Relaxed structures: amorphous Si62B31Y7 oxide

A learned potential made each cell by melting and quenching, and DFT then relaxed it at 0 K.

A cell of the glass, with its volume free (B11O65Si22Y3), relaxed in r2SCAN+rVV10:
101
Lattice="11.4724 0 0 0 11.4724 0 0 0 11.4724" pbc="T T T"
O 5.216 0.033 0.051
Si 3.678 10.979 0.141
O 3.737 9.368 0.232
O 6.398 2.407 0.407
Si 5.535 3.836 0.397
O 10.457 2.639 0.458
O 1.002 4.758 0.53
Si 6.473 0.798 0.659
Y 8.554 3.696 0.689
O 9.531 7.186 0.653
O 4.338 6.868 0.868
O 1.36 1.703 1.134
O 6.609 4.779 1.124
O 4.128 3.681 1.203
O 3.12 0.131 1.541
Si 11.384 2.236 1.714
B 2.365 1.192 1.92
Si 0.832 4.878 2.086
Si 9.894 6.619 2.155
B 4.257 6.785 2.188
O 6.672 0.604 2.251
O 8.92 5.33 2.328
O 11.43 6.204 2.45
O 10.839 0.984 2.554
O 0.093 3.533 2.683
Si 3.775 4.329 2.663
O 7.81 2.932 2.834
O 2.307 4.932 2.817
O 4.809 5.621 2.818
O 3.685 7.692 3.02
O 2.594 1.804 3.128
O 10.187 10.294 3.146
B 9.957 0.168 3.153
O 9.516 7.74 3.254
Si 7.498 1.448 3.387
Y 7.117 4.913 3.51
O 8.845 0.662 3.783
O 4.276 3.283 3.812
Si 9.339 9.175 3.95
O 7.761 9.535 3.904
B 3.621 2.066 3.987
O 5.818 7.937 4.382
Si 4.259 7.538 4.54
O 6.562 1.527 4.7
O 5.471 10.573 4.687
Si 6.49 9.34 4.859
O 3.978 1.221 4.98
Si 5.414 0.581 5.349
O 4.083 6.058 5.264
O 9.786 9.194 5.493
O 7.556 5.15 5.578
O 3.375 8.274 5.703
O 1.548 6.317 6.084
Si 3.068 6.761 6.363
O 6.864 9.213 6.418
O 10.623 7.127 6.754
O 5.664 0.465 6.929
O 10.006 2.677 6.933
O 11.331 4.61 7.004
Si 10 8.586 6.972
Si 7.35 5.458 7.144
Si 0.344 6.146 7.155
B 7.377 8.178 7.161
O 8.133 1.333 7.316
O 6.744 6.987 7.252
B 9.477 1.518 7.455
B 10.505 3.729 7.614
O 6.277 4.421 7.821
O 8.591 8.404 7.76
O 10.928 9.552 7.846
O 3.46 6.559 7.889
O 10.312 0.626 8.038
Si 6.777 0.821 8.038
O 8.652 5.358 8.14
O 0.917 6.546 8.622
Si 10.752 10.786 8.882
O 6.164 2.003 8.953
O 10.261 3.858 8.999
O 7.129 11.012 8.956
Si 6.403 3.583 9.187
Si 2.46 6.21 9.151
B 9.016 4.641 9.317
O 2.455 4.688 9.542
O 1.367 1.718 9.588
O 0.677 10.921 9.648
O 7.934 3.732 9.824
B 1.618 0.449 9.86
O 9.568 10.463 9.945
O 2.898 7.329 10.246
Y 0.764 3.6 10.26
O 5.342 4.122 10.294
O 5.538 7.921 10.348
Si 8.006 10.63 10.266
O 2.845 0.018 10.363
O 7.702 6.985 10.535
O 9.404 5.387 10.584
B 6.874 8.072 10.601
O 7.392 9.293 10.905
B 8.898 6.585 11.064
Si 4.107 7.918 11.108
O 7.836 0.34 11.378

A cell of the glass, with its volume free (B12O67Si23Y2), relaxed in r2SCAN+rVV10:
104
Lattice="11.5186 0 0 0 11.5186 0 0 0 11.5186" pbc="T T T"
O 5.081 10.135 0.03
O 7.206 8.574 0.091
O 3.384 0.613 0.213
B 0.163 0.186 0.265
O 6.471 1.993 0.257
O 11.008 3.296 0.303
O 9.111 1.875 0.399
O 8.119 6.422 0.39
O 0.164 10.379 0.462
Si 1.416 9.332 0.576
O 7.567 11.144 0.605
B 9.637 3.109 0.652
Si 7.699 1.195 0.92
Si 0.182 6.578 1.048
Si 4.028 10.848 1.043
Si 0.767 2.585 1.079
O 8.954 4.109 1.239
O 0.434 1.025 1.289
O 0.787 8.049 1.304
O 2.721 9.897 1.302
Si 8.824 5.702 1.624
O 1.269 5.539 1.654
O 10.294 6.349 1.814
O 4.771 11.258 2.358
O 7.685 1.39 2.52
O 1.191 3.125 2.498
O 7.905 5.839 2.945
Si 1.45 4.652 3.008
O 9.338 11.386 3.392
B 8.358 0.81 3.542
O 5.473 4.799 3.492
O 2.903 4.777 3.656
O 4.18 2.394 3.771
O 0.267 4.955 4.04
Si 6.978 5.057 4.02
Si 4.22 3.935 4.12
O 7.684 3.625 4.263
Y 4.577 0.306 4.367
O 10.608 9.271 4.437
Si 9.551 10.457 4.739
O 8.022 1.16 4.825
O 2.929 10.627 4.929
O 8.126 9.856 5.146
O 0.259 7.094 5.448
Si 7.534 2.556 5.455
O 6.914 5.774 5.461
B 1.775 10.697 5.544
Si 0.108 5.496 5.553
O 5.989 10.813 5.589
O 1.206 0.467 5.739
Si 11.372 8.618 5.731
O 4.338 4.022 5.795
O 6.022 2.34 5.987
O 10.911 2.44 6.037
B 7.178 10.437 5.999
O 10.175 11.378 5.957
O 10.184 4.966 6.126
O 1.084 9.595 6.071
Si 11.32 0.915 6.356
B 4.947 3.03 6.488
O 1.234 4.863 6.479
O 8.436 3.007 6.694
Si 9.96 3.519 6.865
O 10.281 8.55 6.931
Si 6.772 6.24 6.988
O 7.938 7.33 7.192
O 5.222 6.684 7.273
O 7.64 10.619 7.302
O 2.967 5.943 7.641
O 4.492 2.559 7.703
B 1.936 4.99 7.687
Si 9.294 7.776 7.938
O 0.007 0.938 8.026
B 4.258 5.985 8.003
O 2.307 3.551 8.09
O 7.047 5.098 8.148
B 3.315 2.688 8.345
O 10.313 3.484 8.422
O 10.079 6.569 8.715
O 0.836 7.781 8.837
Si 8.169 10.324 8.755
O 0.939 5.19 8.883
O 8.822 8.859 9.045
O 0.271 10.044 9.03
O 4.657 5.286 9.141
O 9.398 11.342 9.153
Si 10.992 11.408 9.16
O 2.992 1.786 9.375
Y 0.518 2.964 9.394
Si 0.056 6.465 9.355
B 0.994 8.97 9.464
Si 6.235 5.278 9.556
O 6.921 10.489 9.752
O 6.56 6.736 10.206
O 11.488 0.734 10.503
O 1.816 9.034 10.549
O 6.568 4.051 10.57
Si 3.299 1.992 10.97
O 11.472 6.359 10.972
O 4.496 3.044 11.111
B 5.871 3.036 11.155
B 7.289 7.267 11.241
Si 6.667 10.064 11.285
O 1.907 2.778 11.43

A cell of the glass, with its volume free (B11O65Si22Y3), relaxed in r2SCAN+rVV10:
101
Lattice="11.1246 0 0 0 11.1246 0 0 0 11.1246" pbc="T T T"
Si 9.254 10.165 0.039
Si 3.194 8.259 0.486
O 1.541 3.092 0.655
O 1.768 11.074 0.695
O 8.429 7.133 0.924
Si 0.813 9.811 1.1
O 3.127 4.843 1.155
B 10.56 4.774 1.231
O 5.992 5.26 1.246
O 1.787 8.526 1.281
B 1.831 4.197 1.572
O 0.708 5.104 1.573
O 4.371 8.166 1.588
O 8.958 10.427 1.608
O 5.615 1.965 1.758
O 9.679 4.254 2.167
Y 4.886 3.873 2.412
Si 8.121 7.591 2.445
O 6.808 8.537 2.54
O 0.085 10.006 2.543
O 5.027 10.524 2.623
Si 5.251 8.915 2.728
B 9.66 9.875 2.674
O 2.224 3.665 2.913
O 9.474 8.399 2.92
Si 5.439 0.944 2.954
O 7.987 6.349 3.431
O 9.406 2.019 3.516
Si 9.82 3.577 3.608
O 4.266 1.716 3.86
O 6.704 0.921 3.978
B 1.477 3.219 3.954
O 6.272 4.316 4.002
O 9.391 10.429 3.958
O 4.738 8.383 4.173
O 0.191 3.695 4.252
Y 0.139 8.636 4.445
Si 9.527 0.778 4.548
Si 7.484 5.225 4.462
O 8.927 4.38 4.748
O 1.951 2.289 4.82
O 0.357 6.55 4.845
Si 3.427 1.815 5.249
O 2.48 7.524 5.188
O 10.985 0.865 5.26
B 1.598 6.44 5.482
Si 4.059 7.866 5.545
Si 6.881 0.917 5.582
O 8.476 0.869 5.774
O 7.084 5.964 5.862
O 3.577 0.385 6
O 4.781 6.559 6.141
O 6.113 10.729 6.145
O 3.936 3.008 6.207
O 1.766 5.441 6.342
O 6.373 2.231 6.367
B 5.839 5.74 6.413
O 11.074 9.309 6.353
Y 10.776 5.027 6.464
O 4.128 9.046 6.655
Si 11.039 1.167 6.834
Si 4.637 10.567 6.813
O 10.25 2.64 7.05
Si 5.255 3.131 7.132
O 5.677 4.669 7.248
O 1.391 1.462 7.388
O 10.087 6.713 7.433
B 10.439 9.745 7.455
O 10.4 11.117 7.735
B 9.336 2.859 8.069
O 9.782 8.935 8.343
O 8.413 1.944 8.41
B 9.611 7.555 8.354
O 4.81 11.019 8.355
O 4.999 2.511 8.609
B 1.574 1.318 8.747
O 9.474 4.071 8.699
O 2.049 0.121 9.185
Si 5.137 1.101 9.401
O 8.875 7.057 9.426
O 1.213 2.333 9.567
O 2.181 4.455 9.904
O 6.614 0.983 10.039
Si 8.131 1.508 9.964
O 7.395 4.907 10.109
O 4.729 5.113 10.108
Si 8.85 4.268 10.247
O 9.213 0.404 10.347
B 1.647 3.292 10.446
O 6.378 7.188 10.457
O 4.026 0.986 10.59
Si 7.925 7.663 10.584
O 8.051 9.264 10.582
O 3.457 9.512 10.616
Si 2.836 11.005 10.586
Si 3.256 5.359 10.72
O 2.999 6.95 10.705
Si 6.111 5.602 10.826
O 8.541 2.79 10.851
O 10.065 4.934 11.081
O 10.775 9.558 11.117

A cell of the glass, with its volume free (B10O62Si22Y2), relaxed in r2SCAN+rVV10:
96
Lattice="11.0642 0 0 0 11.0642 0 0 0 11.0642" pbc="T T T"
B 0.719 8.11 0.024
Si 5.034 10.13 0.172
O 4.77 5.559 0.334
O 4.493 0.557 0.434
O 1.627 7.156 0.422
O 7.41 4.125 0.592
O 8.062 0.916 0.691
O 3.915 3.072 0.702
O 8.824 9.478 0.846
O 0.414 9.109 0.927
O 10.314 0.476 1.33
Si 4.142 4.509 1.377
B 9.144 1.185 1.473
O 5.095 9.301 1.548
Si 10.24 9.914 1.547
O 2.736 5.17 1.835
Si 2.124 6.667 1.919
O 9.697 5.16 2.428
O 9.01 2.093 2.509
O 3.258 7.678 2.504
Y 7.836 4.203 2.633
O 5.207 4.355 2.595
O 0.878 6.635 2.925
Si 4.441 8.699 2.877
O 10.203 9.785 3.16
Si 10.454 6.168 3.377
O 9.58 7.539 3.459
B 5.427 4.992 3.835
O 5.615 7.969 3.768
O 3.896 9.959 3.778
B 9.877 8.752 3.987
O 0.04 1.587 4.121
Si 9.498 1.824 4.089
O 6.681 5.269 4.167
O 4.285 5.224 4.582
O 9.176 3.345 4.676
O 8.51 0.798 4.772
O 5.474 2.104 4.78
O 2.594 2.312 4.874
O 10.588 5.577 4.904
Si 1.066 1.958 5.339
O 9.832 8.97 5.332
Si 5.965 7.96 5.365
Si 3.981 10.075 5.39
Si 4.076 2.099 5.55
Si 10.157 4.233 5.663
B 4.163 5.869 5.773
O 5.513 9.527 5.798
Y 6.701 0.635 5.91
O 7.49 7.914 5.886
O 4.044 0.485 6.034
O 0.378 3.288 6.005
O 2.891 9.075 5.981
O 4.997 6.914 6.129
O 1.101 0.721 6.347
Si 8.794 8.656 6.515
O 3.183 5.432 6.638
O 4.228 3.056 6.873
O 9.392 4.567 7.046
O 8.305 10.154 7.082
O 0.952 8.021 7.31
Si 2.267 8.921 7.472
B 0.935 0.069 7.595
Si 3.388 4.201 7.674
O 9.454 7.859 7.762
O 10.796 10.406 7.799
O 6.636 1.269 7.884
O 9.558 1.522 7.893
O 2.042 10.405 8.055
Si 9.333 10.974 8.089
O 2.099 3.349 8.199
Si 10.937 7.505 8.379
O 3.275 8.088 8.394
B 10.628 2.124 8.486
O 0.048 5.903 8.49
O 0.784 1.421 8.649
Si 9.988 4.754 8.551
B 6.543 2.124 8.914
B 1.964 2.217 8.928
O 10.643 3.348 9.012
O 3.994 4.88 8.998
O 7.604 2.922 9.267
O 6.495 5.265 9.394
B 4.131 8.313 9.411
O 8.864 10.686 9.585
O 5.381 2.248 9.675
O 8.96 5.13 9.706
O 5.067 7.37 9.664
O 2.798 1.723 9.843
Si 5.058 5.768 9.832
O 0.129 8.134 9.856
Si 7.601 4.323 10.103
O 4.052 9.456 10.147
O 6.534 10.142 10.632
Si 4.187 1.917 10.681
Si 8.044 10.54 10.949

A cell of the glass, with its volume free (B11O65Si22Y3), relaxed in r2SCAN+rVV10:
101
Lattice="11.1632 0 0 0 11.1632 0 0 0 11.1632" pbc="T T T"
O 2.768 0.606 0.338
O 1.81 2.863 0.438
O 0.425 0.869 0.468
O 7.233 3.453 0.526
B 10.353 5.036 0.533
O 2.422 6.744 0.647
O 1.093 9.069 0.616
Si 7.594 5.006 0.705
Si 2.508 8.346 0.716
O 5.639 9.013 0.682
Y 10.03 8.993 0.722
Si 3.225 3.43 0.958
O 0.419 5.13 1.046
Si 7.665 1.993 1.081
O 9.277 2.016 1.103
B 3.758 0.876 1.268
O 9.188 5.075 1.471
Si 10.451 1.024 1.63
O 4.037 2.18 1.612
Si 1.758 5.718 1.714
O 6.575 5.597 1.798
O 9.826 10.739 1.872
O 4.523 11.074 1.868
O 2.845 4.564 2.044
O 3.377 8.723 2.021
Si 4.797 9.485 2.002
O 10.359 7.558 2.237
O 7.144 1.786 2.643
B 9.434 5.372 2.923
O 11.038 1.809 2.965
O 1.481 6.496 3.117
O 5.62 9.039 3.28
O 10.503 4.86 3.446
Si 6.869 5.591 3.403
Si 0.317 7.614 3.36
O 8.419 6.049 3.55
O 1.027 9.068 3.468
O 6.829 4.07 3.947
O 5.905 6.729 4.014
B 0.615 1.567 4.056
Si 6.686 2.448 4.069
O 1.312 0.417 4.234
B 6.051 8.096 4.158
O 5.092 2.261 4.364
Si 1.299 10.051 4.715
O 10.884 7.299 4.868
O 0.739 2.514 5.107
O 6.649 8.605 5.239
Y 0.078 4.822 5.449
O 2.699 9.744 5.446
O 7.421 1.847 5.452
O 0.046 9.802 5.733
O 2.966 2.18 5.812
Si 4.453 2.766 5.764
O 8.85 8.736 5.925
O 4.448 4.382 5.978
Si 10.397 8.423 5.986
B 1.674 2.249 6.16
O 9.38 4.522 6.161
B 7.552 8.526 6.235
O 6.894 5.22 6.667
O 5.382 2.189 6.963
Si 2.972 9.403 7.024
Si 6.998 1.954 7.078
Si 5.337 5.203 7.083
O 1.206 5.564 7.137
O 4.898 6.745 7.132
O 4.585 9.292 7.214
Si 8.294 4.648 7.31
O 10.808 7.713 7.347
O 2.313 7.946 7.33
O 1.199 2.185 7.42
O 7.095 8.342 7.498
O 7.851 3.131 7.779
Si 1.087 6.996 7.793
Si 5.505 8.09 7.775
O 2.354 10.493 8.002
O 7.069 0.79 8.264
O 8.819 5.617 8.461
B 1.93 2.227 8.612
O 5.138 4.547 8.556
O 3.031 3.007 8.677
Si 4.401 3.434 9.445
O 0.775 7.236 9.383
O 5.427 8.026 9.392
B 10.715 7.923 9.546
Si 6.263 0.842 9.706
O 1.451 1.477 9.651
O 5.284 2.116 9.724
O 10.706 9.3 9.702
B 9.024 5.919 9.82
O 5.359 10.658 9.812
Y 1.457 10.378 9.898
O 9.582 7.318 10.052
O 10.011 4.973 10.422
Si 4.985 9.199 10.377
O 7.756 5.887 10.575
O 3.336 9.026 10.581
O 4.064 4.077 10.897
O 7.141 0.928 11.104
B 1.608 1.57 11.16

A cell of the glass, with its volume free (B12O65Si22Y2), relaxed in r2SCAN+rVV10:
101
Lattice="11.2237 0 0 0 11.2237 0 0 0 11.2237" pbc="T T T"
Si 10.782 4.205 0.104
O 8.902 7.339 0.13
O 4.3 7.763 0.105
O 3.009 1.899 0.385
Si 6.242 10.658 0.546
O 5.362 0.797 0.68
Si 10.379 7.179 0.783
O 10.718 5.608 0.899
B 4.312 8.74 1.077
O 11.205 3.046 1.154
Si 0.048 1.427 1.302
O 5.418 9.478 1.288
Si 4.271 1.747 1.37
O 7.585 10.856 1.43
O 4.923 3.198 1.625
O 9.8 0.894 1.666
O 3.194 8.966 1.839
O 10.36 7.846 2.23
Si 8.369 0.662 2.363
O 1.03 0.855 2.449
B 5.211 4.254 2.437
O 4.486 5.425 2.37
O 7.555 2.048 2.577
B 3.141 5.442 2.627
O 2.436 6.598 2.671
O 3.681 1.15 2.764
O 2.479 4.266 2.878
Si 2.705 8.131 3.136
O 6.236 4.187 3.337
Si 2.227 1.124 3.491
O 1.26 8.7 3.596
Si 10.974 8.174 3.678
O 8.476 0.068 3.875
Si 7.127 2.942 3.858
B 2.545 3.717 4.145
O 1.917 2.499 4.27
O 3.828 8.21 4.272
O 10.02 9.293 4.344
O 8.488 3.533 4.514
O 7.295 8.961 4.459
O 2.271 0.031 4.701
O 10.834 6.885 4.658
B 7.066 7.62 4.738
Si 8.579 9.907 4.67
O 8.167 6.788 4.835
O 5.841 7.112 4.889
O 6.309 2.107 4.983
O 3.219 4.278 5.148
B 4.512 7.423 5.187
Si 9.562 6.639 5.623
Si 9.24 3.675 5.922
O 10.562 2.756 5.953
O 4.027 1.412 6.108
Si 2.685 0.535 6.188
O 9.7 5.169 6.245
O 3.945 6.916 6.28
O 8.546 10.211 6.309
O 10.581 0.191 6.409
Si 5.583 1.696 6.381
O 1.559 1.508 6.849
Si 11.209 1.629 6.89
O 9.519 7.666 6.884
Y 3.783 4.956 7.032
B 9.464 10.949 6.982
O 8.206 3.243 7.112
O 6.27 0.523 7.179
O 2.83 10.479 7.165
O 5.575 3.098 7.338
O 6.437 8.08 7.644
O 6.558 5.37 7.675
Si 6.933 3.809 7.94
B 9.857 7.667 8.192
Y 6.976 10.053 8.236
O 9.092 0.019 8.302
O 2.12 4.608 8.274
O 10.607 1.856 8.399
Si 6.273 6.769 8.496
O 11.049 7.159 8.612
Si 2.653 10.066 8.711
B 9.512 1.224 8.906
O 4.731 6.501 9.038
O 1.232 9.319 8.993
O 8.951 8.216 9.103
O 3.857 9.04 9.086
B 1.539 3.895 9.234
O 1.906 2.572 9.404
O 7.286 3.568 9.496
Si 0.887 7.856 9.627
O 2.739 0.128 9.67
O 2.274 7.043 9.745
O 7.21 6.774 9.839
Si 3.794 7.582 9.823
O 8.744 1.749 9.879
B 8.457 3.098 10.067
O 0.555 4.402 10.081
B 8.353 7.444 10.13
O 6.586 10.293 10.263
Si 2.049 1.369 10.437
O 9.267 3.926 10.751
O 0.622 0.887 11.092
O 0.23 7.976 11.092
